Relaxed crystal structures

SrLaTiMoO6 (Pc), relaxed in r2SCAN+U:
{"group": "Pn", "cell": {"a": 5.624, "b": 5.662, "c": 7.966, "beta": 90.21}, "sites": [["Sr", "2a", 0.497, 0.2798, 0.25], ["La", "2a", 0.5095, 0.2144, 0.7503], ["Ti", "2a", 0.0023, 0.2503, 0.0004], ["Mo", "2a", 0.0022, 0.2518, 0.4996], ["O", "2a", 0.582, 0.7354, 0.2587], ["O", "2a", 0.4375, 0.7704, 0.7404], ["O", "2a", 0.2009, 0.5319, 0.0409], ["O", "2a", 0.7919, 0.9774, 0.9616], ["O", "2a", 0.2216, 0.5489, 0.4595], ["O", "2a", 0.7742, 0.9608, 0.5341]]}

CaLaTiWO6 (Pc), relaxed in r2SCAN+U:
{"group": "Pn", "cell": {"a": 5.528, "b": 5.652, "c": 7.885, "beta": 90.19}, "sites": [["Ca", "2a", 0.489, 0.2995, 0.25], ["La", "2a", 0.508, 0.2098, 0.7513], ["Ti", "2a", 0.0006, 0.2507, 0.0021], ["W", "2a", 0.0008, 0.2495, 0.5001], ["O", "2a", 0.5809, 0.7186, 0.2595], ["O", "2a", 0.4087, 0.7752, 0.7418], ["O", "2a", 0.1999, 0.5326, 0.0476], ["O", "2a", 0.8079, 0.9634, 0.9511], ["O", "2a", 0.2162, 0.5494, 0.4594], ["O", "2a", 0.7892, 0.9448, 0.5455]]}

ZrTiV2O6 (R3), relaxed in r2SCAN+U:
{"group": "R3", "cell": {"a": 5.234, "c": 14.14}, "sites": [["Ti", "3a", 0, 0, 0.1475], ["Zr", "3a", 0, 0, 0.8606], ["V", "3a", 0, 0, 0.3502], ["V", "3a", 0, 0, 0.6554], ["O", "9b", 0.3421, 0.038, 0.0877], ["O", "9b", 0.6261, 0.9644, 0.915]]}

TiVO3 (Pna21), relaxed in r2SCAN+U:
{"group": "Pna2_1", "cell": {"a": 5.175, "b": 9.017, "c": 9.503}, "sites": [["Ti", "4a", 0.1956, 0.1589, 0.5807], ["Ti", "4a", 0.1831, 0.1465, -0.0037], ["V", "4a", 0.6748, 0.0173, 0.8], ["V", "4a", 0.8055, 0.1592, 0.3035], ["O", "4a", 0.9628, 0.3294, 0.4301], ["O", "4a", 0.5059, 0.4877, 0.4356], ["O", "4a", 0.6691, 0.9833, 0.1882], ["O", "4a", 0.1547, 0.1605, 0.1856], ["O", "4a", 0.853, 0.1737, 0.6652], ["O", "4a", 0.5225, 0.179, 0.9387]]}

TiTaV2O5N (P1), relaxed in r2SCAN+U:
{"group": "P1", "cell": {"a": 5.58, "b": 5.637, "c": 5.594, "alpha": 54.31, "beta": 55.36, "gamma": 55.15}, "sites": [["Ti", "1a", 0.1475, 0.1475, 0.1475], ["Ta", "1a", 0.8251, 0.8691, 0.8675], ["V", "1a", 0.3339, 0.3411, 0.3603], ["V", "1a", 0.6419, 0.6403, 0.6715], ["O", "1a", 0.4262, 0.7664, 0.0667], ["O", "1a", 0.0394, 0.4268, 0.7886], ["O", "1a", 0.7635, 0.0418, 0.4563], ["N", "1a", 0.5415, 0.2232, 0.9728], ["O", "1a", 0.9287, 0.5522, 0.2495], ["O", "1a", 0.2162, 0.9425, 0.5829]]}

TiVO3 (R32), relaxed in r2SCAN+U:
{"group": "R32", "cell": {"a": 5.063, "c": 14.029}, "sites": [["Ti", "6c", 0, 0, 0.0981], ["V", "6c", 0, 0, 0.4032], ["O", "9d", 0.2938, 0, 0], ["O", "9e", 0.6741, 0, 0.5]]}

TiVO3 (C2/m), relaxed in r2SCAN+U:
{"group": "C2/m", "cell": {"a": 4.934, "b": 9.251, "c": 4.981, "beta": 106.47}, "sites": [["V", "4g", 0, 0.1487, 0], ["Ti", "4h", 0, 0.6544, 0.5], ["O", "4i", 0.273, 0, 0.2714], ["O", "8j", 0.2455, 0.305, 0.2627]]}
